Relaxed structures: amorphous Ge29Si22Te49

A learned potential made each cell by melting and quenching, and DFT then relaxed it at 0 K.

A cell of the glass, with its volume free (Ge29Si22Te49), relaxed in r2SCAN+rVV10:
100
Lattice="14.5372 0 0 0 14.5372 0 0 0 14.5372" pbc="T T T"
Si 0.333 4.33 0.112
Si 4.661 11.435 0.094
Te 11.023 11.871 0.189
Te 0.676 12.413 0.222
Te 6.259 1.517 0.532
Ge 8.318 8.784 0.472
Te 11.971 7.147 0.621
Te 4.529 9.202 1.243
Te 6.33 5.35 1.372
Te 9.806 3.173 1.529
Te 4.054 13.284 1.719
Ge 6.787 13.491 2.079
Si 0.376 4.132 2.423
Ge 11.208 10.436 2.484
Ge 1.68 11.845 2.728
Te 0.471 6.612 2.839
Ge 9.062 8.941 2.937
Te 13.831 10.033 2.901
Te 2.633 3.111 3.063
Te 12.854 3.066 3.43
Te 0.346 14.228 3.362
Te 7.326 11.066 3.502
Ge 7.98 4.912 3.629
Te 11.306 12.6 3.987
Te 6.07 3.127 4.314
Te 11.059 6.741 4.389
Te 6.815 7.294 4.488
Si 1.502 1.55 4.661
Te 8.667 0.32 4.909
Ge 4.08 8.462 4.877
Si 9.008 12.358 4.901
Ge 13.639 6.77 5.073
Te 4.779 13.69 5.373
Ge 13.801 9.282 5.48
Si 14.105 2.607 5.553
Te 3.549 6.032 5.633
Ge 13.952 13.124 5.816
Te 1.782 9.879 5.899
Ge 2.956 0.7 6.368
Si 6.746 0.238 6.522
Te 9.637 3.739 6.531
Te 12.559 0.875 6.648
Si 10.014 6.263 6.615
Si 6.239 2.517 6.739
Si 7.915 7.325 6.715
Te 14.193 4.826 6.89
Ge 1.587 7.124 7.062
Si 8.824 11.455 7.055
Te 4.969 9.999 7.219
Ge 13.316 10.927 7.422
Ge 7.518 9.548 7.646
Te 1.467 13.587 7.733
Te 3.957 2.698 7.793
Ge 7.732 13.305 8.144
Si 7.739 3.572 8.225
Te 10.769 10.608 8.351
Te 6.849 5.986 8.685
Te 11.231 6.649 8.754
Te 9.823 0.044 8.996
Ge 13.928 0.436 9.062
Te 0.812 2.778 9.273
Te 2.913 6.592 9.406
Ge 3.8 9.004 9.399
Te 14.203 9.254 9.398
Ge 8.999 7.254 10.037
Si 7.814 9.433 10.067
Te 6.264 12.703 10.183
Te 11.686 2.524 10.275
Si 1.842 10.144 10.315
Ge 7.65 2.462 10.513
Ge 3.958 1.882 10.801
Si 6.116 0.592 11.041
Te 2.209 12.576 10.997
Ge 10.281 12.962 11.04
Si 13.866 3.409 11.21
Te 5.661 8.961 11.318
Te 12.861 12.704 11.332
Te 13.646 5.917 11.544
Si 9.147 10.806 11.481
Te 5.578 3.951 11.579
Te 11.092 9.108 11.735
Ge 9.756 2.642 12.13
Te 8.917 5.876 12.277
Te 2.014 8.932 12.543
Te 9.5 0.097 13.123
Si 0.229 2.494 13.231
Ge 13.027 10.691 13.192
Si 6.909 14.515 13.175
Ge 2.594 11.36 13.305
Te 2.451 1.308 13.354
Si 10.018 7.741 13.661
Si 12.873 5.223 13.849
Ge 8.564 10.931 13.844
Ge 11.363 3.27 14.008
Ge 4.032 3.474 14.189
Te 2.388 5.665 14.221
Ge 6.197 7.586 14.224
Te 12.902 1.148 14.27
Ge 7.805 3.627 14.339
Si 6.781 12.453 14.327

A cell of the glass, with its volume free (Ge29Si22Te49), relaxed in r2SCAN+rVV10:
100
Lattice="14.7235 0 0 0 14.7235 0 0 0 14.7235" pbc="T T T"
Ge 6.155 0.477 0.16
Te 1.074 0.005 0.448
Ge 4.742 9.557 0.354
Te 12.918 10.274 0.448
Ge 13.314 6.001 0.687
Ge 6.853 8.065 0.716
Si 1.266 2.553 0.811
Te 10.695 6.185 0.815
Te 2.828 6.631 1.031
Ge 12.584 1.742 1.152
Si 14.193 8.225 1.288
Ge 13.999 3.704 1.585
Te 10.051 12.996 1.626
Te 8.767 9.486 1.982
Ge 13.76 14.421 2.034
Te 6.465 5.886 2.221
Ge 12.491 12.189 2.292
Te 3.014 2.892 2.625
Te 7.142 0.53 2.782
Te 10.744 2.376 2.93
Te 5.279 10.936 3.04
Ge 10.791 7.803 3.122
Te 1.364 11.148 3.165
Si 9.543 0.084 3.295
Si 1.991 6.695 3.436
Si 14.648 7.83 3.545
Si 14.099 3.983 3.947
Si 1.682 4.425 4.144
Ge 7.15 9.458 4.084
Te 14.45 0.286 4.443
Si 6.897 7.066 4.387
Te 12.943 6.195 4.479
Te 12.21 10.938 4.637
Si 14.503 9.874 4.654
Ge 3.31 10.298 4.686
Te 9.222 6.145 4.823
Ge 12.708 2.207 4.946
Te 5.546 3.149 4.945
Ge 3.303 7.85 5.09
Te 4.558 13.992 5.13
Te 10.308 14.044 5.545
Ge 7.962 2.287 6.062
Si 5.287 6.894 6.09
Te 8.074 10.8 6.097
Ge 2.327 4.28 6.448
Si 3.956 11.886 6.391
Ge 10.646 1.842 6.502
Si 4.668 4.681 6.701
Si 1.913 7.87 7.041
Te 0.479 9.949 7.069
Te 11.814 8.523 7.162
Ge 3.495 0.357 7.264
Te 1.464 1.975 7.325
Si 5.836 10.708 7.317
Ge 9.811 6.743 7.48
Te 0.558 5.852 7.592
Te 11.653 4.708 7.655
Te 7.253 0.077 7.76
Si 5.544 8.445 7.849
Te 7.994 3.978 8.144
Te 2.405 12.862 8.141
Si 5.546 3.696 8.613
Si 5.18 1.307 8.703
Ge 11.033 1.082 8.881
Te 3.36 8.172 9.096
Te 9.877 11.655 9.169
Te 7.498 7.935 9.406
Te 13.165 14.329 9.449
Te 5.998 11.758 9.622
Ge 11.178 9.162 9.69
Si 11.414 3.322 9.78
Ge 8.853 0.396 9.878
Te 13.957 3.335 10.141
Si 12.082 12.237 10.265
Te 13.54 10.263 10.538
Te 4.781 4.799 10.731
Te 4.569 0.597 11.03
Si 6.624 9.694 10.984
Ge 8.178 2.132 11.525
Ge 8.858 13.091 11.469
Te 9.803 4.202 11.568
Te 11.772 6.837 11.585
Ge 5.812 2.747 11.943
Ge 3.747 11.312 12.247
Te 0.977 7.252 12.311
Te 4.614 8.757 12.276
Ge 7.987 10.945 12.539
Si 14.147 3.423 12.625
Te 11.273 12.733 12.655
Ge 13.683 5.749 13.031
Te 1.904 3.213 13.187
Te 7.85 7.075 13.189
Te 12.381 1.726 13.297
Ge 10.314 7.973 13.507
Te 8.561 0.521 13.589
Ge 10.032 10.54 14.07
Te 6.006 11.822 14.082
Te 1.9 10.782 14.157
Te 5.495 3.127 14.444
Si 1.323 8.325 14.572

A cell of the glass, with its volume free (Ge29Si22Te49), relaxed in r2SCAN+rVV10:
100
Lattice="14.6266 0 0 0 14.6266 0 0 0 14.6266" pbc="T T T"
Ge 8.812 1.07 0.101
Ge 5.875 9.787 0.081
Ge 7.771 8.145 0.221
Te 12.217 6.036 0.334
Si 10.974 0.006 0.354
Ge 10.802 3.853 0.638
Te 4.989 1.226 0.845
Si 9.801 9.241 0.841
Si 0.251 11.615 0.891
Te 12.512 1.877 1.139
Ge 4.091 7.455 1.271
Si 12.663 10.954 1.316
Te 6.75 11.759 1.591
Te 2.143 10.165 1.71
Si 2.731 4.155 1.822
Te 0.578 13.99 1.785
Te 1.496 6.409 1.858
Ge 11.038 12.652 1.903
Ge 7.399 2.135 2.014
Si 11.11 7.658 1.97
Si 9.14 11.113 2.136
Te 5.106 4.965 2.292
Te 7.444 7.537 2.753
Te 9.906 4.006 3.087
Te 12.848 9.104 3.087
Te 7.933 14.48 3.298
Te 1.805 2.45 3.38
Si 9.645 6.464 3.371
Ge 4.573 7.046 4.075
Te 11.72 13.509 4.268
Te 4.072 13.627 4.4
Ge 2.229 6.377 4.591
Te 8.733 10.628 4.61
Ge 1.152 4.255 5.224
Si 6.248 14.579 5.175
Te 13.3 4.981 5.351
Te 5.8 2.41 5.514
Te 4.621 10.101 5.502
Te 0.889 12.202 5.497
Si 10.406 12.006 5.845
Te 13.715 1.382 5.875
Te 9.984 1.723 5.893
Te 9.898 6.783 5.858
Ge 6.793 8.484 6.034
Te 0.95 7.997 6.22
Te 5.446 6.03 6.413
Ge 2.502 14.172 6.574
Ge 7.971 5.184 6.696
Si 7.923 2.772 6.833
Te 11.99 10.35 6.867
Si 7.015 13.564 7.198
Ge 12.507 3.373 7.313
Ge 2.354 10.309 7.337
Te 2.282 3.487 7.425
Ge 13.72 12.219 7.393
Ge 5.669 11.536 7.482
Si 9.316 13.162 7.642
Si 13.1 14.547 7.789
Ge 10.727 0.429 8.065
Ge 2.342 6.836 8.38
Te 7.127 9.553 8.544
Te 3.583 12.562 8.68
Ge 0.022 3.131 8.784
Te 12.485 6.92 8.923
Te 5.984 0.298 9.125
Si 7.735 2.153 9.1
Te 8.36 5.923 9.17
Ge 5.297 7.547 9.385
Te 0.188 10.97 9.384
Te 14.531 0.621 9.734
Ge 0.317 6.663 9.933
Te 3.112 9.007 9.87
Te 9.518 11.985 9.904
Si 9.718 1.382 10.026
Ge 12.586 9.5 10.078
Si 7.109 4.04 10.329
Te 4.561 4.119 10.4
Te 0.358 4.317 11.136
Si 9.557 14.073 11.347
Te 10.899 3.167 11.426
Ge 12.005 6.341 11.642
Te 9.839 8.05 11.627
Si 5.962 7.887 11.734
Te 14.145 8.155 12.031
Te 6.328 10.344 12.132
Te 11.729 13.953 12.643
Si 7.513 4.411 12.654
Ge 5.156 0.216 12.844
Ge 7.862 6.808 12.778
Te 1.89 1.478 12.869
Ge 5.004 4.408 12.959
Te 0.486 12.047 13.014
Te 3.926 6.855 13.134
Te 7.792 13.752 13.215
Si 9.321 3.074 13.451
Te 11.51 10.136 13.829
Ge 3.403 10.224 13.841
Si 1.748 13.928 14.174
Ge 3.432 3.041 14.391
Te 4.052 12.834 14.421

A cell of the glass, with its volume free (Ge29Si22Te49), relaxed in r2SCAN+rVV10:
100
Lattice="14.6195 0 0 0 14.6195 0 0 0 14.6195" pbc="T T T"
Te 1.356 9.268 0.041
Si 12.673 7.021 0.395
Te 4.012 13.25 0.595
Te 1.887 2.451 0.776
Si 0.591 11.517 0.902
Si 5.865 3.919 1.029
Te 12.302 4.591 0.992
Te 10.467 8.114 0.968
Te 8.411 4.387 1.143
Te 6.543 11.126 1.385
Te 11.147 0.904 1.523
Te 4.903 6.204 1.615
Ge 14.468 7.929 1.771
Ge 4.659 1.948 1.952
Te 7.208 0.677 2.118
Te 12.996 11.477 2.091
Si 9.216 2.271 2.23
Si 2.324 12.238 2.284
Te 1.037 5.683 2.395
Te 7.34 8.796 2.58
Ge 13.694 9.467 3.563
Te 3.034 10.167 3.603
Te 9.697 12.277 3.588
Te 1.632 14.1 3.811
Ge 5.014 5.468 4.112
Ge 4.398 3.065 4.201
Ge 9.165 9.79 4.375
Te 5.349 12.856 4.507
Si 6.943 0.184 4.581
Te 10.021 3.12 4.568
Te 11.594 8.365 4.65
Te 12.875 0.288 4.856
Si 1.432 5.463 4.852
Te 7.377 6.023 5.127
Ge 0.867 10.172 5.138
Te 1.967 3.011 5.168
Si 8.956 13.951 5.299
Si 10.648 0.888 5.713
Ge 6.028 2.069 5.733
Te 3.384 6.794 5.826
Ge 0.867 12.565 5.864
Te 13.977 6.13 6.112
Ge 7.913 3.697 6.196
Te 7.105 9.583 6.336
Ge 1.326 8.269 6.928
Si 4.843 13.161 6.97
Ge 13.509 13.574 7.136
Te 10.718 11.349 7.185
Ge 8.659 12.948 7.411
Si 2.699 12.331 7.503
Te 3.588 9.917 7.645
Te 10.456 7.126 7.728
Te 5.082 0.892 7.856
Ge 6.618 11.76 7.864
Te 0.339 1.071 8.147
Ge 10.478 1.433 8.052
Si 8.207 8.208 8.276
Ge 9.163 3.516 8.377
Ge 0.586 4.995 8.472
Te 6.309 6.583 8.858
Ge 12.65 1.784 9.184
Si 9.168 14.435 9.189
Ge 10.595 5.216 9.545
Te 3.263 4.035 9.618
Ge 12.974 4.222 9.659
Si 10.695 10.975 9.67
Te 1.69 13.074 9.719
Te 0.948 7.356 9.808
Te 7.142 3.203 9.982
Te 12.925 9.99 10.04
Ge 8.659 9.651 10.076
Si 4.475 9.836 10.052
Si 6.609 10.887 10.1
Si 7.566 0.82 10.611
Si 10.387 13.104 10.644
Si 4.928 7.638 10.725
Si 3.004 6.191 10.828
Te 12.489 14.458 11.101
Te 5.414 14.249 11.296
Te 2.78 11.008 11.495
Te 2.347 1.681 11.61
Te 9.459 5.74 11.92
Ge 8.772 8.37 12.145
Si 6.589 12.125 12.07
Te 13.64 3.877 12.15
Ge 8.868 12.879 12.517
Te 13.215 7.33 12.608
Ge 12.987 9.993 12.781
Te 6.203 8.053 12.96
Te 8.508 0.839 13.052
Te 5.569 3.523 13.17
Te 2.288 5.814 13.229
Si 3.041 3.415 13.326
Ge 11.267 3.934 13.254
Ge 11.183 1.371 13.403
Ge 10.552 9.588 13.437
Ge 5.138 10.756 13.668
Te 0.093 13.181 13.692
Ge 2.156 0.187 13.915
Te 10.047 11.933 14.558

A cell of the glass, with its volume free (Ge29Si22Te49), relaxed in r2SCAN+rVV10:
100
Lattice="14.543 0 0 0 14.543 0 0 0 14.543" pbc="T T T"
Ge 6.386 9.817 0.391
Ge 13.461 11.941 0.395
Te 9.357 12.618 0.379
Te 10.695 6.17 0.507
Te 3.219 14.279 0.833
Te 7.944 1.757 0.994
Te 5.509 7.47 1.171
Te 12.183 9.677 1.221
Si 6.852 4.062 1.267
Te 4.349 3.603 1.442
Ge 2.911 11.819 1.58
Te 1.214 7.931 2.052
Ge 14.519 5.497 2.219
Ge 5.167 10.97 2.279
Te 13.193 13.547 2.419
Si 10.767 12.801 2.46
Te 6 13.407 2.746
Te 11.556 2.672 3.001
Te 1.054 3.288 2.993
Si 9.291 1.662 3.115
Si 11.107 10.668 3.307
Te 7.585 5.193 3.352
Te 9.084 9.129 3.593
Te 12.417 6.284 3.69
Te 1.782 11.948 3.943
Si 9.609 14.072 4.002
Ge 2.741 14.474 4.307
Ge 5.225 9.999 4.567
Si 7.677 12.897 4.58
Ge 8.141 3.047 4.662
Te 5.006 7.406 4.765
Si 7.537 10.585 5.018
Te 12.725 10.819 5.222
Te 5.966 2.005 5.648
Ge 0.368 3.379 5.649
Ge 11.895 2.51 5.655
Te 0.526 0.583 5.835
Te 0.946 8.25 5.777
Ge 12.961 7.303 6.03
Te 11.043 14.503 5.984
Ge 4.091 13.485 6.248
Ge 6.523 14.071 6.35
Te 9.712 4.194 6.405
Si 4.032 11.072 6.425
Ge 11.154 9.05 6.513
Te 2.785 4.107 6.627
Si 7.716 10.204 7.315
Ge 2.009 6.41 7.375
Te 4.37 7.577 7.445
Ge 2.057 10.073 7.585
Te 12.977 5.239 7.719
Te 8.282 7.778 7.83
Te 9.534 11.786 8.09
Ge 7.925 3.093 8.208
Te 0.111 11.792 8.156
Si 1.086 14.103 8.152
Ge 7.958 13.881 8.433
Te 5.617 10.986 8.467
Te 3.504 14.222 8.705
Te 9.721 1.224 9.129
Te 12.052 9.217 9.193
Si 0.984 6.862 9.551
Si 13.149 6.905 9.604
Te 14.276 0.812 9.864
Ge 8.15 4.832 10.093
Ge 9.43 8.527 10.065
Te 2.378 8.939 10.051
Ge 5.925 1.84 10.278
Te 5.696 5.872 10.298
Te 1.533 4.583 10.565
Te 6.794 13.832 10.813
Te 12.026 3.335 11.145
Te 11.072 12.694 11.213
Si 11.911 5.822 11.309
Ge 9.6 6.436 11.283
Te 7.702 10.022 11.413
Ge 9.384 0.222 11.789
Te 1.569 12.186 12.005
Te 3.927 1.398 12.068
Te 7.642 3.107 12.111
Si 0.039 14.197 12.142
Si 5.771 4.827 12.553
Te 13.645 8.689 12.712
Si 1.815 5.092 13.036
Te 2.965 7.386 12.97
Te 4.913 11.028 13.049
Si 12.554 13.479 13.109
Ge 3.829 3.703 13.427
Si 12.618 6.475 13.41
Ge 13.131 2.806 13.514
Si 8.836 6.963 13.523
Te 0.795 1.468 13.725
Ge 10.582 10.553 13.655
Si 8.512 9.289 13.765
Ge 5.342 13.779 13.844
Te 11.36 0.928 14.182
Si 1.157 8.686 14.219
Ge 14.214 4.963 14.334
Si 6.89 5.874 14.295
Ge 1.263 11.12 14.415

A cell of the glass, with its volume free (Ge29Si22Te49), relaxed in r2SCAN+rVV10:
100
Lattice="14.4459 0 0 0 14.4459 0 0 0 14.4459" pbc="T T T"
Ge 3.627 8.952 0.012
Te 7.959 11.21 0.036
Te 2.783 1.543 0.126
Si 10.973 2.022 0.092
Si 11.061 4.401 0.135
Te 4.702 5.134 0.584
Te 8.663 5.08 0.664
Te 12.426 8.944 0.694
Te 1.301 7.856 0.778
Te 6.6 1.43 0.981
Ge 0.222 2.899 1.311
Ge 8.563 9.053 1.376
Te 4.778 12.259 1.55
Te 0.489 11.926 1.921
Te 12.709 4.745 1.995
Si 4.353 1.425 2.127
Ge 2.318 5.511 2.111
Ge 12.453 13.69 2.279
Si 10.662 9.604 2.358
Ge 4.174 9.682 2.426
Te 10.567 1.414 2.586
Ge 10.578 11.993 2.694
Ge 1.654 9.686 2.803
Ge 8.048 0.567 2.985
Ge 5.781 5.351 3.185
Si 3.787 13.901 3.226
Te 7.043 8.546 3.419
Te 8.081 12.419 3.418
Si 1.471 13.627 3.609
Te 0.094 1.316 3.662
Te 3.921 3.28 3.778
Te 3.664 6.9 4.05
Te 11.184 7.929 4.203
Te 8.647 4.104 4.378
Te 12.007 12.565 4.889
Ge 7.544 1.835 5.064
Te 0.202 5.402 5.155
Ge 8.846 8.397 5.333
Te 5.154 13.626 5.265
Te 0.488 9.213 5.354
Te 11.235 3.68 5.664
Ge 5.268 1.833 6.108
Te 4.524 9.852 6.081
Ge 12.327 10.101 6.112
Te 1.328 13.191 6.093
Ge 2.786 5.027 6.285
Te 9.129 0.22 6.373
Te 7.78 6.417 6.712
Te 9.017 10.675 6.668
Ge 2.132 10.799 6.774
Ge 13.764 3.284 6.865
Te 1.927 2.397 7.032
Ge 14.204 6.975 7.267
Si 10.523 1.986 7.431
Te 5.248 4.444 7.684
Te 12.632 0.756 8.085
Ge 2.087 6.465 8.2
Si 5.091 9.016 8.448
Te 5.768 0.657 8.562
Si 7.175 7.936 8.628
Te 11.072 7.738 8.72
Te 13.258 11.42 8.733
Si 9.037 9.285 8.768
Te 13.337 4.723 9.095
Ge 1.44 11.243 9.156
Te 5.374 11.406 9.206
Si 2.337 2.671 9.514
Si 4.713 2.731 9.55
Te 9.713 3.028 9.608
Ge 3.526 7.728 9.699
Te 9.392 12.943 9.844
Ge 1.383 4.832 9.914
Si 12.507 9.38 10.046
Ge 2.69 13.318 10.24
Ge 7.765 1.248 10.562
Ge 12.16 1.666 10.623
Te 7.425 6.359 10.602
Si 1.996 9.328 10.565
Te 1.001 0.97 10.808
Ge 8.938 10.558 10.77
Te 14.334 8.144 11.295
Ge 4.213 5.916 11.395
Si 11.004 13.97 11.55
Te 5.916 3.006 11.714
Si 5.235 11.155 11.702
Ge 11.029 9.944 11.821
Te 5.622 13.619 12.201
Si 7.192 10.082 12.35
Te 11.697 5.672 12.44
Si 3.15 10.255 12.442
Te 1.755 5.321 12.451
Si 7.017 7.779 12.687
Te 1.704 12.359 12.7
Te 12.081 12.095 12.937
Te 9.291 0.705 13.156
Si 10.918 7.96 13.312
Si 4.846 7.144 13.411
Ge 3.697 13.603 13.953
Te 13.299 1.232 14.052
Si 8.789 7.395 14.15
